Relaxed structures: I4/mmm Pt2Si(101) on P3221 SiO2(10-10)

7 cells of Pt2Si(101) on 4 of SiO2(10-10), with [1-5-1] along [0001]; the film is strained by +4.8% and +1.8% in the plane and −3.2% along its normal. The learned potential PET-MAD placed the film on the substrate, for up to three pairs of terminations. DFT then relaxed up to 6 Å on each side of the interface, with the rest of the substrate held and the rest of the film rigid, and the same atoms of each slab alone.

The interface (120 O, 56 Pt and 88 Si atoms), relaxed in r2SCAN+rVV10:
264
Lattice="0 10.7655 0 -9.748 -5.3827 0 0 0 46.08" pbc="T T F"
O -5.275 -0.878 6.519
O -5.275 4.505 6.519
O -0.401 4.505 6.519
O -0.401 9.888 6.519
Si -4.905 -1.629 7.77
Si -4.905 3.753 7.77
Si -0.031 3.753 7.77
Si -0.031 9.136 7.77
O -5.613 -2.964 8.312
O -5.613 2.419 8.312
O -0.739 2.419 8.312
O -0.739 7.802 8.312
O -8.673 -1.187 8.866
O -3.799 -1.187 8.866
O -8.673 4.196 8.866
O -3.799 4.196 8.866
O -7.62 -4.205 9.457
O -7.62 1.178 9.457
O -2.746 1.178 9.457
O -2.746 6.56 9.457
Si -6.153 1.794 9.702
Si -1.279 1.794 9.702
Si -6.153 7.177 9.702
Si -1.279 7.177 9.702
Si -8.588 -0.003 9.978
Si -3.714 -0.002 9.978
Si -8.588 5.38 9.978
Si -3.714 5.38 9.978
O -5.193 0.599 10.209
O -0.319 0.599 10.209
O -5.193 5.982 10.209
O -0.319 5.982 10.209
O -6.186 -2.411 10.805
O -6.186 2.972 10.805
O -1.312 2.972 10.805
O -1.312 8.355 10.805
O -8.052 -0.623 11.361
O -3.178 -0.623 11.361
O -8.052 4.76 11.361
O -3.178 4.76 11.361
Si -7.129 -1.804 11.965
Si -7.129 3.578 11.965
Si -2.255 3.579 11.965
Si -2.255 8.961 11.965
O -8.072 -2.987 12.529
O -8.072 2.396 12.529
O -3.198 2.396 12.529
O -3.198 7.778 12.529
O -6.204 -1.19 13.13
O -6.204 4.193 13.13
O -1.33 4.193 13.13
O -1.33 9.575 13.13
O -5.219 1.19 13.698
O -0.345 1.19 13.698
O -5.219 6.573 13.698
O -0.345 6.573 13.698
Si -8.616 -3.588 13.924
Si -8.616 1.794 13.924
Si -3.742 1.794 13.924
Si -3.742 7.177 13.924
Si -6.179 0 14.224
Si -1.305 0 14.224
Si -6.179 5.383 14.224
Si -1.305 5.383 14.224
O -7.656 0.604 14.45
O -2.782 0.604 14.45
O -7.656 5.987 14.45
O -2.782 5.987 14.45
O -8.641 -2.398 15.018
O -8.641 2.984 15.018
O -3.767 2.984 15.018
O -3.767 8.367 15.018
O -5.636 -0.604 15.616
O -5.636 4.779 15.616
O -0.762 4.779 15.616
O -0.762 10.161 15.616
Si -9.575 -1.794 16.184
Si -4.701 -1.794 16.184
Si -9.575 3.589 16.184
Si -4.701 3.589 16.184
O -5.636 -2.984 16.753
O -5.636 2.398 16.753
O -0.762 2.398 16.753
O -0.762 7.781 16.753
O -8.641 -1.19 17.351
O -3.767 -1.19 17.351
O -8.641 4.193 17.351
O -3.767 4.193 17.351
O -7.656 -4.193 17.919
O -7.656 1.19 17.919
O -2.782 1.19 17.919
O -2.782 6.573 17.919
Si -6.179 1.794 18.145
Si -1.305 1.794 18.145
Si -6.179 7.177 18.145
Si -1.305 7.177 18.145
Si -8.616 0 18.445
Si -3.742 0 18.445
Si -8.616 5.383 18.445
Si -3.742 5.383 18.445
O -5.219 0.604 18.671
O -0.345 0.604 18.671
O -5.219 5.987 18.671
O -0.345 5.987 18.671
O -6.204 -2.398 19.239
O -6.204 2.984 19.239
O -1.33 2.984 19.239
O -1.33 8.367 19.239
O -8.073 -0.604 19.837
O -3.199 -0.604 19.837
O -8.073 4.779 19.837
O -3.199 4.779 19.837
Si -7.138 -1.794 20.405
Si -7.138 3.588 20.405
Si -2.264 3.588 20.405
Si -2.264 8.971 20.405
O -8.073 -2.984 20.974
O -8.073 2.398 20.974
O -3.199 2.398 20.974
O -3.199 7.781 20.974
O -6.204 -1.19 21.572
O -6.204 4.193 21.572
O -1.33 4.193 21.572
O -1.33 9.575 21.572
O -5.219 1.19 22.14
O -0.345 1.19 22.14
O -5.219 6.573 22.14
O -0.345 6.573 22.14
Si -8.616 -3.588 22.366
Si -8.616 1.794 22.366
Si -3.742 1.794 22.366
Si -3.742 7.177 22.366
Si -6.176 -0.001 22.666
Si -1.31 0 22.663
Si -6.173 5.391 22.651
Si -1.294 5.387 22.663
O -7.654 0.601 22.871
O -2.789 0.597 22.882
O -7.653 5.981 22.875
O -2.776 5.985 22.881
O -3.707 3.026 23.405
O -8.644 -2.428 23.508
O -8.733 2.946 23.482
O -3.873 8.273 23.57
O -5.541 4.863 24.037
O -5.638 -0.599 24.064
O -0.68 4.845 24.054
O -0.81 10.12 24.054
Si -4.667 3.606 24.552
Si -0.053 8.796 24.596
Si -9.586 -1.776 24.651
Si -4.835 -1.849 24.706
O -5.735 2.447 24.897
O -1.128 7.632 24.994
O -0.934 2.517 25.11
O -5.947 -2.91 25.253
O -7.767 1.126 25.814
O -3.744 4.002 25.819
O -8.714 -1.3 25.947
O -8.954 3.77 25.92
O -7.871 6.081 25.924
O -3.962 -1.326 25.973
O -2.994 1.129 25.974
Si -6.368 1.824 26.221
Si -1.536 1.71 26.346
Si -6.507 6.818 26.34
Si -1.472 7.122 26.506
O -0.588 0.474 26.691
O -5.396 5.746 26.722
O -2.869 6.32 26.664
Si -8.578 0.099 26.791
Si -3.88 0.06 26.846
O -5.402 0.669 26.823
Si -8.896 5.132 26.793
Si -3.934 5.116 26.997
O -0.338 6.061 26.971
O -6.551 2.976 27.346
O -1.484 8.482 27.39
O -1.648 2.677 27.684
O -6.961 -3.236 27.764
Pt -7.312 0.486 28.788
Si -1.218 9.216 28.847
Pt -3.072 0.065 29.046
Si -6.601 3.262 28.987
Pt -4.225 4.079 29.115
Pt -8.644 4.728 29.07
Si -7.814 -3.773 29.169
Pt -9.648 -2.308 29.229
Si -2.481 2.406 29.166
Pt -5.337 7.788 29.202
Si -5.267 -0.667 29.629
Si -9.386 0.007 29.697
Si -3.567 6.285 29.695
Pt -1.299 7.133 30.042
Pt -5.083 1.692 30.275
Pt -0.839 0.78 30.394
Pt -8.512 2.37 30.403
Pt -6.295 5.429 30.366
Pt -7.484 -1.603 30.514
Pt -1.907 4.54 30.482
Pt -3.377 8.632 30.614
Pt -2.599 2.292 31.924
Pt -8.134 -3.867 31.96
Pt -5.285 -0.686 32.045
Pt -1.053 9.259 32.01
Pt -9.393 0.05 32.083
Pt -6.575 3.167 32.085
Pt -3.893 6.154 32.055
Si -0.65 0.805 32.739
Si -4.8 1.594 32.733
Si -7.6 -1.563 32.832
Si -8.936 2.386 32.753
Si -2.028 4.576 32.813
Si -6.232 5.465 32.752
Si -3.386 8.484 32.877
Pt -5.718 -3.044 33.546
Pt -2.933 0.032 33.546
Pt -7.111 0.801 33.546
Pt -0.148 3.108 33.546
Pt -4.326 3.877 33.546
Pt -8.503 4.646 33.546
Pt -1.54 6.952 33.546
Pt -7.45 -1.468 35.185
Pt -0.487 0.839 35.185
Pt -4.665 1.608 35.185
Pt -8.842 2.377 35.185
Pt -1.88 4.683 35.185
Pt -6.057 5.452 35.185
Pt -3.272 8.528 35.185
Si -5.568 -2.998 35.933
Si -9.746 -2.229 35.933
Si -2.783 0.078 35.933
Si -6.961 0.847 35.933
Si -4.175 3.923 35.933
Si -8.353 4.692 35.933
Si -1.39 6.999 35.933
Pt -7.862 -3.764 36.733
Pt -5.077 -0.688 36.733
Pt -9.255 0.081 36.733
Pt -2.292 2.388 36.733
Pt -6.47 3.157 36.733
Pt -3.685 6.233 36.733
Pt -0.899 9.309 36.733
Pt -5.532 -3.02 38.29
Pt -9.71 -2.251 38.29
Pt -2.747 0.056 38.29
Pt -6.925 0.825 38.29
Pt -4.14 3.901 38.29
Pt -8.317 4.67 38.29
Pt -1.355 6.976 38.29
Si -7.883 -3.824 39.225
Si -5.098 -0.748 39.225
Si -9.275 0.021 39.225
Si -2.312 2.328 39.225
Si -6.49 3.096 39.225
Si -3.705 6.172 39.225
Si -0.92 9.248 39.225
Pt -7.402 -1.504 39.552
Pt -0.44 0.803 39.552
Pt -4.617 1.572 39.552
Pt -8.795 2.341 39.552
Pt -1.832 4.648 39.552
Pt -6.01 5.417 39.552
Pt -3.225 8.493 39.552

The strained slab of I4/mmm Pt2Si(101) alone (56 Pt and 28 Si atoms), relaxed in r2SCAN+rVV10:
84
Lattice="0 10.7655 0 -9.748 -5.3827 0 0 0 24" pbc="T T F"
Pt -5.71 -2.981 6.81
Pt -2.925 0.095 6.81
Pt -7.102 0.864 6.81
Pt -0.14 3.171 6.81
Pt -4.317 3.94 6.81
Pt -8.495 4.708 6.81
Pt -1.532 7.015 6.81
Si -8.025 -3.736 7.17
Si -5.24 -0.661 7.17
Si -9.418 0.108 7.17
Si -2.455 2.415 7.17
Si -6.633 3.184 7.17
Si -3.847 6.26 7.17
Si -1.062 9.336 7.17
Pt -7.58 -1.461 8.085
Pt -0.618 0.846 8.085
Pt -4.795 1.615 8.085
Pt -8.973 2.384 8.085
Pt -2.01 4.691 8.085
Pt -6.188 5.46 8.085
Pt -3.402 8.536 8.085
Pt -8.055 -3.803 9.638
Pt -5.27 -0.727 9.638
Pt -9.447 0.042 9.638
Pt -2.484 2.349 9.638
Pt -6.662 3.118 9.639
Pt -3.877 6.193 9.638
Pt -1.092 9.269 9.638
Si -7.577 -1.503 10.436
Si -0.614 0.804 10.436
Si -4.792 1.573 10.436
Si -8.969 2.342 10.436
Si -2.006 4.649 10.436
Si -6.184 5.418 10.436
Si -3.399 8.494 10.436
Pt -5.705 -3.035 11.183
Pt -2.92 0.041 11.183
Pt -7.098 0.81 11.183
Pt -0.135 3.117 11.183
Pt -4.313 3.886 11.183
Pt -8.491 4.655 11.183
Pt -1.528 6.962 11.183
Pt -7.437 -1.459 12.822
Pt -0.474 0.848 12.822
Pt -4.652 1.617 12.822
Pt -8.83 2.386 12.822
Pt -1.867 4.693 12.822
Pt -6.045 5.462 12.822
Pt -3.26 8.538 12.822
Si -5.555 -2.989 13.57
Si -9.733 -2.22 13.57
Si -2.77 0.087 13.57
Si -6.948 0.856 13.57
Si -4.163 3.932 13.57
Si -8.34 4.701 13.57
Si -1.378 7.008 13.57
Pt -7.85 -3.754 14.37
Pt -5.064 -0.678 14.37
Pt -9.242 0.09 14.37
Pt -2.279 2.397 14.37
Pt -6.457 3.166 14.37
Pt -3.672 6.242 14.37
Pt -0.887 9.318 14.37
Pt -5.52 -3.011 15.928
Pt -9.697 -2.242 15.928
Pt -2.734 0.065 15.928
Pt -6.912 0.834 15.928
Pt -4.127 3.91 15.928
Pt -8.305 4.679 15.928
Pt -1.342 6.986 15.928
Si -7.87 -3.815 16.862
Si -5.085 -0.739 16.862
Si -9.262 0.03 16.862
Si -2.3 2.337 16.862
Si -6.477 3.106 16.862
Si -3.692 6.182 16.862
Si -0.907 9.258 16.862
Pt -7.39 -1.494 17.19
Pt -0.427 0.813 17.19
Pt -4.605 1.582 17.19
Pt -8.782 2.351 17.19
Pt -1.819 4.657 17.19
Pt -5.997 5.426 17.19
Pt -3.212 8.502 17.19

The interface (120 O, 56 Pt and 88 Si atoms), relaxed in r2SCAN+rVV10:
264
Lattice="0 10.7655 0 -9.748 -5.3827 0 0 0 46.08" pbc="T T F"
O -8.764 -1.437 6.869
O -3.89 -1.437 6.869
O -8.764 3.945 6.869
O -3.89 3.945 6.869
O -6.995 0.761 7.107
O -2.122 0.761 7.107
O -6.995 6.143 7.107
O -2.122 6.143 7.107
Si -8.28 -0.218 7.658
Si -3.406 -0.218 7.658
Si -8.28 5.165 7.658
Si -3.406 5.165 7.658
Si -5.91 1.584 7.876
Si -1.036 1.584 7.876
Si -5.91 6.967 7.876
Si -1.036 6.967 7.876
O -9.342 -4.351 7.964
O -9.342 1.032 7.964
O -4.468 1.032 7.964
O -4.468 6.415 7.964
O -6.19 -2.581 8.82
O -6.19 2.802 8.82
O -1.316 2.802 8.82
O -1.316 8.185 8.82
O -7.778 -0.52 9.222
O -2.904 -0.52 9.222
O -7.778 4.863 9.222
O -2.904 4.863 9.222
Si -7.112 -1.796 9.918
Si -7.112 3.586 9.918
Si -2.238 3.586 9.918
Si -2.238 8.969 9.918
O -8.122 -2.913 10.493
O -8.122 2.47 10.493
O -3.248 2.47 10.493
O -3.248 7.852 10.493
O -6.176 -1.223 11.104
O -6.176 4.16 11.104
O -1.302 4.16 11.104
O -1.302 9.543 11.104
O -5.216 1.18 11.627
O -0.342 1.18 11.627
O -5.216 6.563 11.627
O -0.342 6.563 11.627
Si -8.619 -3.581 11.872
Si -8.619 1.802 11.872
Si -3.745 1.802 11.872
Si -3.745 7.185 11.872
Si -6.179 0 12.173
Si -1.305 0 12.173
Si -6.179 5.383 12.173
Si -1.305 5.383 12.173
O -7.656 0.604 12.399
O -2.782 0.604 12.399
O -7.656 5.987 12.399
O -2.782 5.987 12.399
O -8.641 -2.398 12.967
O -8.641 2.984 12.967
O -3.767 2.984 12.967
O -3.767 8.367 12.967
O -5.636 -0.604 13.565
O -5.636 4.779 13.565
O -0.762 4.779 13.565
O -0.762 10.161 13.565
Si -9.575 -1.794 14.133
Si -4.701 -1.794 14.133
Si -9.575 3.589 14.133
Si -4.701 3.589 14.133
O -5.636 -2.984 14.702
O -5.636 2.398 14.702
O -0.762 2.398 14.702
O -0.762 7.781 14.702
O -8.641 -1.19 15.3
O -3.767 -1.19 15.3
O -8.641 4.193 15.3
O -3.767 4.193 15.3
O -7.656 -4.193 15.868
O -7.656 1.19 15.868
O -2.782 1.19 15.868
O -2.782 6.573 15.868
Si -6.179 1.794 16.094
Si -1.305 1.794 16.094
Si -6.179 7.177 16.094
Si -1.305 7.177 16.094
Si -8.616 0 16.394
Si -3.742 0 16.394
Si -8.616 5.383 16.394
Si -3.742 5.383 16.394
O -5.219 0.604 16.62
O -0.345 0.604 16.62
O -5.219 5.987 16.62
O -0.345 5.987 16.62
O -6.204 -2.398 17.188
O -6.204 2.984 17.188
O -1.33 2.984 17.188
O -1.33 8.367 17.188
O -8.073 -0.604 17.786
O -3.199 -0.604 17.786
O -8.073 4.779 17.786
O -3.199 4.779 17.786
Si -7.138 -1.794 18.354
Si -7.138 3.588 18.354
Si -2.264 3.588 18.354
Si -2.264 8.971 18.354
O -8.073 -2.984 18.923
O -8.073 2.398 18.923
O -3.199 2.398 18.923
O -3.199 7.781 18.923
O -6.204 -1.19 19.521
O -6.204 4.193 19.521
O -1.33 4.193 19.521
O -1.33 9.575 19.521
O -5.219 1.19 20.089
O -0.345 1.19 20.089
O -5.219 6.573 20.089
O -0.345 6.573 20.089
Si -8.616 -3.588 20.315
Si -8.616 1.794 20.315
Si -3.742 1.794 20.315
Si -3.742 7.177 20.315
Si -6.179 0 20.615
Si -1.305 0 20.615
Si -6.179 5.383 20.615
Si -1.305 5.383 20.615
O -7.656 0.604 20.841
O -2.782 0.604 20.841
O -7.656 5.987 20.841
O -2.782 5.987 20.841
O -8.641 -2.398 21.409
O -8.641 2.984 21.409
O -3.767 2.984 21.409
O -3.767 8.367 21.409
O -5.621 -0.606 22.004
O -5.616 4.815 22.011
O -0.741 4.787 22.01
O -0.754 10.166 22.006
Si -9.578 -1.806 22.584
Si -4.705 -1.811 22.577
Si -9.557 3.605 22.589
Si -4.716 3.591 22.552
O -5.671 2.386 23.005
O -5.662 -2.951 23.202
O -0.792 2.424 23.173
O -0.762 7.849 23.234
O -8.585 4.257 23.707
O -8.665 -1.275 23.802
O -3.733 -1.293 23.75
O -3.856 4.125 23.804
O -7.735 1.164 23.865
O -2.804 1.115 24.081
Si -6.28 1.703 24.314
O -2.757 6.441 24.285
O -7.657 -4.076 24.367
Si -1.369 1.717 24.497
Si -1.33 7.138 24.567
Si -6.166 7.253 24.628
Si -3.759 -0.01 24.728
Si -8.576 0.064 24.697
O -5.295 0.504 24.808
Si -8.576 5.441 24.812
Si -3.773 5.336 24.869
O -0.345 0.579 25.026
O -0.306 5.98 25.043
O -5.204 6.043 25.123
O -6.499 2.814 25.465
O -1.617 2.742 25.732
O -1.554 8.237 25.724
O -6.161 -2.352 25.767
O -7.698 -0.196 26.019
O -3.121 -0.463 26.148
O -7.942 4.871 26.186
O -3.258 4.676 26.268
O -4.176 2.182 26.555
Si -7.435 3.391 26.64
Si -2.846 3.149 26.707
Si -6.776 -1.271 26.81
O -8.796 2.49 26.833
Si -2.362 9.042 26.853
O -3.623 8.119 27.482
O -8.027 -2.012 27.682
Si -4.758 1.79 28.094
Si -9.148 2.522 28.467
Pt -5.54 -0.412 28.64
Pt -4.149 6.194 28.707
Pt -8.245 -3.895 28.761
Pt -6.636 3.169 28.796
Pt -1.228 9.423 28.839
Pt -2.593 2.582 28.944
Si -3.784 -2.076 29.113
Si -0.784 0.961 29.147
Si -7.842 -1.278 29.24
Pt -9.705 0.38 29.21
Si -6.365 5.51 29.213
Si -2.186 4.887 29.29
Pt -5.979 -2.852 30.018
Pt -3.244 0.19 30.029
Pt -8.653 4.655 30.098
Pt -1.974 7.194 30.144
Pt -7.325 1.002 30.163
Pt -0.267 3.229 30.151
Pt -4.513 4.047 30.197
Pt -0.889 0.881 31.606
Pt -5.047 1.708 31.639
Pt -9.273 2.456 31.648
Pt -7.792 -1.38 31.696
Pt -2.228 4.776 31.72
Pt -6.438 5.559 31.671
Pt -3.711 8.658 31.66
Si -5.962 -2.917 32.419
Si -3.221 0.179 32.396
Si -8.777 4.733 32.429
Si -7.366 0.949 32.458
Si -0.384 3.199 32.465
Si -4.595 3.971 32.481
Si -1.797 7.094 32.459
Pt -8.292 -3.689 33.195
Pt -5.507 -0.613 33.195
Pt -9.685 0.156 33.195
Pt -2.722 2.463 33.195
Pt -6.9 3.232 33.195
Pt -4.114 6.307 33.195
Pt -1.329 9.383 33.195
Pt -5.846 -2.882 34.834
Pt -3.061 0.194 34.834
Pt -7.239 0.963 34.834
Pt -0.276 3.269 34.834
Pt -4.454 4.038 34.834
Pt -8.632 4.807 34.834
Pt -1.669 7.114 34.834
Si -8.142 -3.643 35.582
Si -5.357 -0.567 35.582
Si -9.535 0.202 35.582
Si -2.572 2.509 35.582
Si -6.749 3.278 35.582
Si -3.964 6.354 35.582
Si -1.179 9.429 35.582
Pt -7.651 -1.333 36.382
Pt -0.688 0.974 36.382
Pt -4.866 1.743 36.382
Pt -9.044 2.512 36.382
Pt -2.081 4.819 36.382
Pt -6.259 5.588 36.382
Pt -3.473 8.664 36.382
Pt -8.106 -3.665 37.939
Pt -5.321 -0.589 37.939
Pt -9.499 0.18 37.939
Pt -2.536 2.487 37.939
Pt -6.714 3.256 37.939
Pt -3.929 6.331 37.939
Pt -1.143 9.407 37.939
Si -7.671 -1.393 38.873
Si -0.709 0.913 38.873
Si -4.886 1.683 38.873
Si -9.064 2.452 38.873
Si -2.101 4.758 38.873
Si -6.279 5.527 38.873
Si -3.494 8.603 38.873
Pt -5.799 -2.918 39.201
Pt -3.014 0.158 39.201
Pt -7.191 0.927 39.201
Pt -0.228 3.234 39.201
Pt -4.406 4.003 39.201
Pt -8.584 4.772 39.201
Pt -1.621 7.079 39.201
